Relaxed structures: amorphous Al0.5Dy0.5O1.29N0.14 on GaN

The learned potential PET-MAD made the insulator by melting and quenching. DFT then relaxed each cell, the stacks only partly.

A periodic stack with two interfaces, and hydrogen caps where the channel is cut (Al24Dy24Ga120H18N128O69), relaxed in r2SCAN:
383
Lattice="9.5674 5.5237 0 -9.5674 5.5237 0 0 0 46.6429" pbc="T T T"
Ga -6.447 5.535 0.049
Ga -3.234 5.527 0.073
Ga -1.676 8.271 0.071
Ga 9.495 5.491 0.179
Ga 0.002 5.558 0.182
N 4.751 4.647 0.533
N -0.018 1.847 0.63
N -3.214 1.868 0.564
N 3.219 1.866 0.625
N -4.837 4.584 0.604
N 3.152 7.384 0.597
N -1.625 4.612 0.661
N 1.61 4.631 0.702
N 7.871 4.603 0.682
N -3.256 7.367 0.658
N -0.028 7.417 0.676
N 1.565 10.11 0.683
Ga 4.779 4.608 2.532
Ga 6.372 7.366 2.543
Ga -0.001 1.853 2.589
Ga 3.201 1.851 2.571
Ga -4.794 4.591 2.575
Ga -1.602 4.598 2.611
Ga 1.61 4.604 2.614
Ga 7.947 4.604 2.613
Ga -3.206 7.37 2.599
Ga 0.002 7.382 2.613
Ga 3.184 7.365 2.559
Ga 1.597 10.118 2.617
N 0 0 3.237
N -4.784 2.762 3.237
N -1.595 2.762 3.237
N 1.595 2.762 3.237
N 4.784 2.762 3.237
N -6.378 5.524 3.237
N -3.189 5.524 3.237
N 0 5.524 3.237
N 3.189 5.524 3.237
N 6.378 5.524 3.237
N -1.595 8.286 3.237
N 1.595 8.286 3.237
Ga 0 0 5.194
Ga -4.784 2.762 5.194
Ga -1.595 2.762 5.194
Ga 1.595 2.762 5.194
Ga 4.784 2.762 5.194
Ga -6.378 5.524 5.194
Ga -3.189 5.524 5.194
Ga 0 5.524 5.194
Ga 3.189 5.524 5.194
Ga 6.378 5.524 5.194
Ga -1.595 8.286 5.194
Ga 1.595 8.286 5.194
N -3.189 1.841 5.835
N 0 1.841 5.835
N 3.189 1.841 5.835
N -7.973 4.603 5.835
N -4.784 4.603 5.835
N -1.595 4.603 5.835
N 1.595 4.603 5.835
N 4.784 4.603 5.835
N 7.973 4.603 5.835
N -3.189 7.365 5.835
N 0 7.365 5.835
N 3.189 7.365 5.835
Ga -3.189 1.841 7.792
Ga 0 1.841 7.792
Ga 3.189 1.841 7.792
Ga -7.973 4.603 7.792
Ga -4.784 4.603 7.792
Ga -1.595 4.603 7.792
Ga 1.595 4.603 7.792
Ga 4.784 4.603 7.792
Ga 7.973 4.603 7.792
Ga -3.189 7.365 7.792
Ga 0 7.365 7.792
Ga 3.189 7.365 7.792
N 0 0 8.432
N -4.784 2.762 8.432
N -1.595 2.762 8.432
N 1.595 2.762 8.432
N 4.784 2.762 8.432
N -6.378 5.524 8.432
N -3.189 5.524 8.432
N 0 5.524 8.432
N 3.189 5.524 8.432
N 6.378 5.524 8.432
N -1.595 8.286 8.432
N 1.595 8.286 8.432
Ga 0 0 10.389
Ga -4.784 2.762 10.389
Ga -1.595 2.762 10.389
Ga 1.595 2.762 10.389
Ga 4.784 2.762 10.389
Ga -6.378 5.524 10.389
Ga -3.189 5.524 10.389
Ga 0 5.524 10.389
Ga 3.189 5.524 10.389
Ga 6.378 5.524 10.389
Ga -1.595 8.286 10.389
Ga 1.595 8.286 10.389
N -3.189 1.841 11.029
N 0 1.841 11.029
N 3.189 1.841 11.029
N -7.973 4.603 11.029
N -4.784 4.603 11.029
N -1.595 4.603 11.029
N 1.595 4.603 11.029
N 4.784 4.603 11.029
N 7.973 4.603 11.029
N -3.189 7.365 11.029
N 0 7.365 11.029
N 3.189 7.365 11.029
H -3.189 1.841 12.049
H 0 1.841 12.049
H 3.189 1.841 12.049
H -7.973 4.603 12.049
H -1.595 4.603 12.049
H 4.784 4.603 12.049
H -3.189 7.365 12.049
H 0 7.365 12.049
H 3.189 7.365 12.049
H -3.189 1.841 16.009
H 0 1.841 16.009
H 3.189 1.841 16.009
H -7.973 4.603 16.009
H -1.595 4.603 16.009
H 4.784 4.603 16.009
H -3.189 7.365 16.009
H 0 7.365 16.009
H 3.189 7.365 16.009
N -3.189 1.841 17.029
N 0 1.841 17.029
N 3.189 1.841 17.029
N -7.973 4.603 17.029
N -4.784 4.603 17.029
N -1.595 4.603 17.029
N 1.595 4.603 17.029
N 4.784 4.603 17.029
N 7.973 4.603 17.029
N -3.189 7.365 17.029
N 0 7.365 17.029
N 3.189 7.365 17.029
Ga 0 0 17.669
Ga -4.784 2.762 17.669
Ga -1.595 2.762 17.669
Ga 1.595 2.762 17.669
Ga 4.784 2.762 17.669
Ga -6.378 5.524 17.669
Ga -3.189 5.524 17.669
Ga 0 5.524 17.669
Ga 3.189 5.524 17.669
Ga 6.378 5.524 17.669
Ga -1.595 8.286 17.669
Ga 1.595 8.286 17.669
N 0 0 19.626
N -4.784 2.762 19.626
N -1.595 2.762 19.626
N 1.595 2.762 19.626
N 4.784 2.762 19.626
N -6.378 5.524 19.626
N -3.189 5.524 19.626
N 0 5.524 19.626
N 3.189 5.524 19.626
N 6.378 5.524 19.626
N -1.595 8.286 19.626
N 1.595 8.286 19.626
Ga -3.189 1.841 20.266
Ga 0 1.841 20.266
Ga 3.189 1.841 20.266
Ga -7.973 4.603 20.266
Ga -4.784 4.603 20.266
Ga -1.595 4.603 20.266
Ga 1.595 4.603 20.266
Ga 4.784 4.603 20.266
Ga 7.973 4.603 20.266
Ga -3.189 7.365 20.266
Ga 0 7.365 20.266
Ga 3.189 7.365 20.266
N -3.189 1.841 22.223
N 0 1.841 22.223
N 3.189 1.841 22.223
N -7.973 4.603 22.223
N -4.784 4.603 22.223
N -1.595 4.603 22.223
N 1.595 4.603 22.223
N 4.784 4.603 22.223
N 7.973 4.603 22.223
N -3.189 7.365 22.223
N 0 7.365 22.223
N 3.189 7.365 22.223
Ga 0 0 22.863
Ga -4.784 2.762 22.863
Ga -1.595 2.762 22.863
Ga 1.595 2.762 22.863
Ga 4.784 2.762 22.863
Ga -6.378 5.524 22.863
Ga -3.189 5.524 22.863
Ga 0 5.524 22.863
Ga 3.189 5.524 22.863
Ga 6.378 5.524 22.863
Ga -1.595 8.286 22.863
Ga 1.595 8.286 22.863
N 0 0 24.82
N -4.784 2.762 24.82
N -1.595 2.762 24.82
N 1.595 2.762 24.82
N 4.784 2.762 24.82
N -6.378 5.524 24.82
N -3.189 5.524 24.82
N 0 5.524 24.82
N 3.189 5.524 24.82
N 6.378 5.524 24.82
N -1.595 8.286 24.82
N 1.595 8.286 24.82
Ga 0.001 1.844 25.426
Ga 1.603 4.609 25.45
Ga 0.006 7.367 25.44
Ga -3.197 1.847 25.494
Ga -7.961 4.599 25.452
Ga -4.776 4.603 25.508
Ga -1.59 4.609 25.463
Ga 4.781 4.598 25.509
Ga -6.366 7.359 25.46
Ga -3.195 7.357 25.484
Ga 3.202 7.358 25.483
Ga -1.6 10.119 25.465
N 0.025 1.823 27.348
N -7.924 4.593 27.404
N -1.55 4.611 27.416
N 1.628 4.593 27.376
N -6.336 7.333 27.407
N -3.181 7.317 27.446
N 3.241 7.347 27.41
N 0.04 7.362 27.359
N -1.589 10.085 27.436
N -3.182 1.862 27.468
N -4.742 4.618 27.524
N 4.814 4.569 27.488
Ga 1.618 2.765 27.946
Ga 0.018 11.02 27.947
Ga -1.532 2.76 28.009
Ga 0.07 5.525 28.015
Ga -1.548 8.213 28.03
Ga 1.636 8.263 28.009
Ga -6.362 5.516 28.083
Ga -3.103 5.496 28.132
Ga 6.407 5.535 28.069
Ga -4.768 8.234 28.129
Ga 3.193 5.509 28.166
Ga 4.766 8.294 28.192
O 0.138 0.119 29.773
O 1.798 2.567 29.761
O -1.319 2.829 29.827
O 0.16 5.743 29.835
O -1.675 7.895 29.841
O 1.687 8.201 29.822
O -4.931 2.922 30.041
N 3.045 5.528 30.026
O 6.531 5.607 29.957
O -4.757 8.053 30.028
O -2.79 5.355 30.112
O -6.551 5.581 30.089
Al 1.516 0.989 30.413
Al 1.567 6.633 30.712
Al -1.135 6.502 30.869
Al -1.998 3.95 30.96
Dy 4.772 6.541 31.143
Dy -2.954 9.16 31.051
Dy -1.269 1.013 31.244
Dy 3.064 3.657 31.208
Dy -4.615 6.164 31.401
Dy 2.811 9.149 31.418
O 0.135 7.314 31.797
O 0.797 1.362 31.954
O -2.702 2.704 31.983
O -1.096 5.019 32.063
O 2.761 7.076 32.096
O -3.072 7.325 32.326
O 4.898 4.376 32.396
O 7.826 4.808 32.488
O -5.962 7.34 32.793
O 1.84 4.359 32.965
O -4.931 4.232 33.076
O 1.7 9.702 33.16
O 5.053 6.863 33.32
Al -3.749 2.922 33.394
Al 0.162 4.974 33.393
Dy -0.184 8.593 33.535
Dy 1.518 2.083 33.781
Dy -4.256 8.266 33.935
O -0.193 3.466 34.25
Dy 3.09 5.989 34.179
O 0.509 6.46 34.334
Dy 6.68 5.637 34.426
O -2.188 8.856 34.722
O -2.826 2.502 34.811
O -0.73 0.794 34.917
Dy -6.556 4.237 34.94
Al -1.174 2.559 35.372
O -7.602 6.199 35.392
O 0.788 9.177 35.607
N 4.786 5.238 35.664
Al -9.122 5.381 35.848
O 3.23 7.671 35.809
O -4.051 7.46 35.955
O 2.078 5.078 36.327
Al -2.412 8.193 36.38
Dy 0.883 6.931 36.535
Al 4.546 6.874 36.836
Al 3.626 4.522 37.001
O -1.402 6.861 37.037
N -0.816 2.716 37.096
O -5.694 5.104 37.143
Al -5.108 6.889 37.246
O -2.105 9.605 37.334
O -4.043 2.692 37.505
O 3.37 2.803 37.502
O -9.158 5.6 37.585
Dy 1.071 2.262 38.024
Al -2.312 2.638 38.097
Al -4.305 4.505 38.333
O 4.191 5.742 38.257
Al 8.395 5.049 38.368
Al -2.149 6.176 38.55
O 1.388 7.829 38.504
N -3.96 6.533 38.616
Dy -7.403 4.37 38.85
N -2.502 4.295 38.961
O 7.279 6.493 38.973
O -7.088 6.51 39.478
O -5.328 4.08 39.731
O -0.953 6.547 39.832
Al 0.793 6.981 39.937
O 1.264 5.221 40.044
N -0.4 10.324 39.982
N -0.049 2.243 40.25
Dy 5.088 5.808 40.448
Dy -5.033 7.454 40.355
Al -1.274 0.859 40.502
Dy -0.871 4.331 40.517
Al 1.502 1.5 40.847
O 5.474 3.758 41.206
Al -4.274 4.126 41.214
O 1.319 8.152 41.245
O 2.577 2.81 41.431
Al 0.338 9.638 41.44
Al 2.091 4.541 41.453
O 7 6.201 41.744
O 3.361 5.695 41.811
O -4.628 5.827 41.786
O 4.745 8.106 41.938
O -2.551 4.009 42.015
O -8.224 5.628 41.961
O 0.717 4.695 42.616
O -0.783 9.349 42.73
Dy 2.965 7.443 43.231
Dy 6.559 4.001 43.271
Dy -3.214 2.026 43.457
Dy -1.521 4.886 43.81
Dy -4.931 6.41 43.857
Dy 1.154 1.02 43.958
Al 1.463 4.619 44.276
Al -0.182 9.075 44.335
O 6.38 5.649 44.638
O -4.475 8.345 44.628
O -1.664 2.955 44.725
O 2.818 5.695 44.686
O 4.581 8.112 44.673
O 1.374 8.354 44.693
N 1.658 2.921 44.773
O -3.279 5.525 44.843
O -6.642 5.633 44.828
O -1.653 8.316 44.872
O 0.106 5.512 45.007
O -0.122 10.731 44.993
Ga 4.784 2.818 46.507
Ga 3.142 5.566 46.543
Ga 6.354 5.557 46.512
Ga 4.73 8.28 46.512
Ga -1.595 2.782 46.604
Ga 1.615 2.804 46.617
Ga 1.568 8.29 46.595

A periodic stack with two interfaces, and hydrogen caps where the channel is cut (Al24Dy24Ga120H18N128O69), relaxed in r2SCAN:
383
Lattice="9.5674 5.5237 0 -9.5674 5.5237 0 0 0 46.9181" pbc="T T T"
Ga -6.339 5.544 0.012
Ga -3.123 5.516 0.017
Ga -4.717 2.802 0.128
Ga 1.628 2.774 0.103
Ga 3.242 5.576 0.148
Ga -1.595 8.319 0.346
N -7.94 4.635 0.612
N -1.531 4.617 0.626
N 6.427 7.32 0.588
N -3.211 7.388 0.57
N 0.018 7.358 0.58
N 0.029 1.833 0.651
N -4.722 4.646 0.693
N 1.643 4.627 0.67
N 4.837 4.602 0.656
N -6.332 7.378 0.656
N 3.197 7.453 0.684
N -1.472 10.161 0.659
Ga -7.977 4.61 2.548
Ga 0.001 1.829 2.577
Ga -4.783 4.612 2.615
Ga -1.581 4.601 2.57
Ga 1.595 4.605 2.603
Ga 4.795 4.598 2.584
Ga 7.995 4.637 2.609
Ga -6.37 7.366 2.587
Ga -3.218 7.359 2.597
Ga 0.027 7.351 2.587
Ga 3.183 7.386 2.608
Ga 6.39 7.353 2.567
N 0 0 3.237
N -4.784 2.762 3.237
N -1.595 2.762 3.237
N 1.595 2.762 3.237
N 4.784 2.762 3.237
N -6.378 5.524 3.237
N -3.189 5.524 3.237
N 0 5.524 3.237
N 3.189 5.524 3.237
N 6.378 5.524 3.237
N -1.595 8.286 3.237
N 1.595 8.286 3.237
Ga 0 0 5.194
Ga -4.784 2.762 5.194
Ga -1.595 2.762 5.194
Ga 1.595 2.762 5.194
Ga 4.784 2.762 5.194
Ga -6.378 5.524 5.194
Ga -3.189 5.524 5.194
Ga 0 5.524 5.194
Ga 3.189 5.524 5.194
Ga 6.378 5.524 5.194
Ga -1.595 8.286 5.194
Ga 1.595 8.286 5.194
N -3.189 1.841 5.835
N 0 1.841 5.835
N 3.189 1.841 5.835
N -7.973 4.603 5.835
N -4.784 4.603 5.835
N -1.595 4.603 5.835
N 1.595 4.603 5.835
N 4.784 4.603 5.835
N 7.973 4.603 5.835
N -3.189 7.365 5.835
N 0 7.365 5.835
N 3.189 7.365 5.835
Ga -3.189 1.841 7.792
Ga 0 1.841 7.792
Ga 3.189 1.841 7.792
Ga -7.973 4.603 7.792
Ga -4.784 4.603 7.792
Ga -1.595 4.603 7.792
Ga 1.595 4.603 7.792
Ga 4.784 4.603 7.792
Ga 7.973 4.603 7.792
Ga -3.189 7.365 7.792
Ga 0 7.365 7.792
Ga 3.189 7.365 7.792
N 0 0 8.432
N -4.784 2.762 8.432
N -1.595 2.762 8.432
N 1.595 2.762 8.432
N 4.784 2.762 8.432
N -6.378 5.524 8.432
N -3.189 5.524 8.432
N 0 5.524 8.432
N 3.189 5.524 8.432
N 6.378 5.524 8.432
N -1.595 8.286 8.432
N 1.595 8.286 8.432
Ga 0 0 10.389
Ga -4.784 2.762 10.389
Ga -1.595 2.762 10.389
Ga 1.595 2.762 10.389
Ga 4.784 2.762 10.389
Ga -6.378 5.524 10.389
Ga -3.189 5.524 10.389
Ga 0 5.524 10.389
Ga 3.189 5.524 10.389
Ga 6.378 5.524 10.389
Ga -1.595 8.286 10.389
Ga 1.595 8.286 10.389
N -3.189 1.841 11.029
N 0 1.841 11.029
N 3.189 1.841 11.029
N -7.973 4.603 11.029
N -4.784 4.603 11.029
N -1.595 4.603 11.029
N 1.595 4.603 11.029
N 4.784 4.603 11.029
N 7.973 4.603 11.029
N -3.189 7.365 11.029
N 0 7.365 11.029
N 3.189 7.365 11.029
H -3.189 1.841 12.049
H 0 1.841 12.049
H 3.189 1.841 12.049
H -7.973 4.603 12.049
H -1.595 4.603 12.049
H 4.784 4.603 12.049
H -3.189 7.365 12.049
H 0 7.365 12.049
H 3.189 7.365 12.049
H -3.189 1.841 16.009
H 0 1.841 16.009
H 3.189 1.841 16.009
H -7.973 4.603 16.009
H -1.595 4.603 16.009
H 4.784 4.603 16.009
H -3.189 7.365 16.009
H 0 7.365 16.009
H 3.189 7.365 16.009
N -3.189 1.841 17.029
N 0 1.841 17.029
N 3.189 1.841 17.029
N -7.973 4.603 17.029
N -4.784 4.603 17.029
N -1.595 4.603 17.029
N 1.595 4.603 17.029
N 4.784 4.603 17.029
N 7.973 4.603 17.029
N -3.189 7.365 17.029
N 0 7.365 17.029
N 3.189 7.365 17.029
Ga 0 0 17.669
Ga -4.784 2.762 17.669
Ga -1.595 2.762 17.669
Ga 1.595 2.762 17.669
Ga 4.784 2.762 17.669
Ga -6.378 5.524 17.669
Ga -3.189 5.524 17.669
Ga 0 5.524 17.669
Ga 3.189 5.524 17.669
Ga 6.378 5.524 17.669
Ga -1.595 8.286 17.669
Ga 1.595 8.286 17.669
N 0 0 19.626
N -4.784 2.762 19.626
N -1.595 2.762 19.626
N 1.595 2.762 19.626
N 4.784 2.762 19.626
N -6.378 5.524 19.626
N -3.189 5.524 19.626
N 0 5.524 19.626
N 3.189 5.524 19.626
N 6.378 5.524 19.626
N -1.595 8.286 19.626
N 1.595 8.286 19.626
Ga -3.189 1.841 20.266
Ga 0 1.841 20.266
Ga 3.189 1.841 20.266
Ga -7.973 4.603 20.266
Ga -4.784 4.603 20.266
Ga -1.595 4.603 20.266
Ga 1.595 4.603 20.266
Ga 4.784 4.603 20.266
Ga 7.973 4.603 20.266
Ga -3.189 7.365 20.266
Ga 0 7.365 20.266
Ga 3.189 7.365 20.266
N -3.189 1.841 22.223
N 0 1.841 22.223
N 3.189 1.841 22.223
N -7.973 4.603 22.223
N -4.784 4.603 22.223
N -1.595 4.603 22.223
N 1.595 4.603 22.223
N 4.784 4.603 22.223
N 7.973 4.603 22.223
N -3.189 7.365 22.223
N 0 7.365 22.223
N 3.189 7.365 22.223
Ga 0 0 22.863
Ga -4.784 2.762 22.863
Ga -1.595 2.762 22.863
Ga 1.595 2.762 22.863
Ga 4.784 2.762 22.863
Ga -6.378 5.524 22.863
Ga -3.189 5.524 22.863
Ga 0 5.524 22.863
Ga 3.189 5.524 22.863
Ga 6.378 5.524 22.863
Ga -1.595 8.286 22.863
Ga 1.595 8.286 22.863
N 0 0 24.82
N -4.784 2.762 24.82
N -1.595 2.762 24.82
N 1.595 2.762 24.82
N 4.784 2.762 24.82
N -6.378 5.524 24.82
N -3.189 5.524 24.82
N 0 5.524 24.82
N 3.189 5.524 24.82
N 6.378 5.524 24.82
N -1.595 8.286 24.82
N 1.595 8.286 24.82
Ga -0.019 1.831 25.428
Ga 1.593 4.616 25.442
Ga -6.379 7.354 25.431
Ga -3.195 7.369 25.448
Ga -4.781 4.614 25.465
Ga -1.598 4.612 25.496
Ga 4.784 4.601 25.488
Ga 7.962 4.614 25.466
Ga 0.005 7.372 25.502
Ga 3.172 7.353 25.496
Ga 6.373 7.356 25.463
Ga 1.596 10.113 25.483
N -6.439 7.326 27.349
N -0.098 1.808 27.362
N -4.782 4.628 27.42
N 1.563 4.608 27.367
N 7.921 4.637 27.403
N 6.329 7.345 27.414
N -3.227 7.388 27.383
N 1.586 10.072 27.422
N -1.631 4.625 27.494
N 4.769 4.561 27.452
N 3.151 7.3 27.477
N -0.03 7.381 27.474
Ga 1.502 2.736 27.849
Ga -1.653 2.75 28.015
Ga -4.846 8.226 28.037
Ga -1.65 8.328 27.999
Ga 4.739 8.291 27.96
Ga -0.012 11.012 28.025
Ga 3.169 5.426 28.106
Ga -6.42 5.516 28.056
Ga 0.013 5.528 28.113
Ga -3.23 5.604 28.096
Ga 6.332 5.501 28.15
Ga 1.572 8.251 28.236
O 1.394 2.66 29.657
O -5.178 7.956 29.831
O -1.866 8.617 29.82
O 0.054 10.929 29.84
O -1.889 2.737 29.92
O -4.807 2.845 29.853
O -6.276 5.245 29.878
O 0.111 5.497 29.946
O 3.057 4.904 29.96
O 6.098 5.807 29.977
O -3.158 6.049 29.973
N 1.746 8.195 30.167
Al 2.908 3.169 30.375
Al 6.16 7.487 30.498
Al 3.266 9.132 30.566
Al -2.638 7.517 30.926
Dy -1.619 4.742 31.037
Dy -0.189 9.198 31.144
Dy 0.178 1.612 31.165
Dy 1.854 6.188 31.253
Dy -5.199 6.162 31.598
O 2.535 2.352 31.878
O -1.189 7.194 31.93
O -3.828 8.07 32.105
O -0.49 3.38 32.238
O -5.974 4.016 32.229
O 8.11 5.183 32.205
O 6.049 7.375 32.225
Dy 5.827 5.185 32.282
O -3.318 5.147 32.465
O 3.59 6.135 32.823
O 0.881 0.752 33.122
O 0.823 5.728 33.183
Al 2.186 1.903 33.575
Al 0.102 4.16 33.623
Al 9.008 5.325 33.73
Dy 4.578 8.198 33.666
O -5.66 7.065 33.912
Al -4.096 7.924 33.895
O 0.224 9.216 33.88
Dy -0.609 7.235 34.132
Al -3.039 5.195 34.175
O 5.801 4.06 34.259
O 1.429 3.311 34.367
O -1.355 4.659 34.555
O -2.825 6.917 34.632
Dy 2.569 5.636 34.845
O -4.253 4.339 35.034
N 7.938 5.928 35.056
O 4.979 6.264 35.376
O 3.016 7.915 35.475
Al 6.361 5.118 35.628
O 0.456 6.067 35.803
O 1.154 1.071 35.874
Dy 1.712 9.775 35.941
Al -0.607 1.315 36.2
O 2.897 3.985 36.217
Al -0.731 4.877 36.262
Al 1.636 2.753 36.445
O -0.217 3.18 36.625
Al 4.275 7.224 36.665
O 0.006 9.299 37.041
O 6.262 4.191 37.175
Dy -4.37 5.063 37.243
O -4.099 2.815 37.344
O -1.969 5.252 37.419
O -6.576 5.127 37.497
O -1.111 0.948 37.849
Dy 4.16 3.768 37.952
O -4.29 7.208 38.011
O 2.196 2.37 38.089
Dy -2.268 7.731 38.134
N 3.793 6.396 38.194
Al -0.461 10.387 38.317
Dy -1.685 3.027 38.65
Al -7.165 6.263 38.773
Al 4.809 7.962 39.022
O -4.334 4.254 39.38
O -8.643 5.419 39.39
N -1.293 9.435 39.702
O -3.194 1.884 39.783
Al 3.011 6.099 39.915
O -0.153 3.033 40.129
O 3.91 4.428 40.096
O -2.306 6.707 40.105
O -6.281 6.747 40.214
Dy 6.418 5.324 40.256
O 3.757 7.661 40.431
Dy -4.354 5.878 40.725
Al -0.126 10.463 40.78
N 1.437 5.818 40.911
Dy -0.356 7.258 40.874
Dy 2.113 3.228 41.053
O -1.115 0.706 41.363
Al -0.957 2.442 41.581
Dy -4.352 2.517 41.952
O -2.307 3.451 42.073
O 0.578 9.523 42.102
O 5.841 5.8 42.177
N -5.003 4.675 42.657
O 2.518 1.634 42.768
O 0.135 2.914 42.892
O -0.644 6.927 42.94
O 2.913 4.168 43.033
O 3.576 7.061 43.103
Dy -7.205 5.122 43.201
Dy 1.605 5.982 43.208
Dy -1.449 4.66 43.756
Dy 4.87 5.02 43.879
Dy -0.354 9.085 44.023
Al 2.896 2.72 44.069
Al 0.085 1.941 44.406
Al -4.646 4.739 44.427
Al 3.31 7.66 44.698
N -9.344 5.643 44.766
N 1.62 8.336 44.859
O 4.388 2.968 44.969
O 0.226 5.362 44.99
O -1.338 2.792 45.084
O 6.653 4.738 45.147
O -3.12 5.335 45.074
O -6.068 5.545 45.113
O 1.553 2.65 45.193
O -4.822 3.053 45.172
O 3.431 5.974 45.298
Ga -9.457 5.574 46.685
Ga 4.749 2.814 46.783
Ga 6.473 5.433 46.83
Ga 0.082 5.492 46.793
Ga 1.594 8.354 46.79
Ga -1.548 2.761 46.901
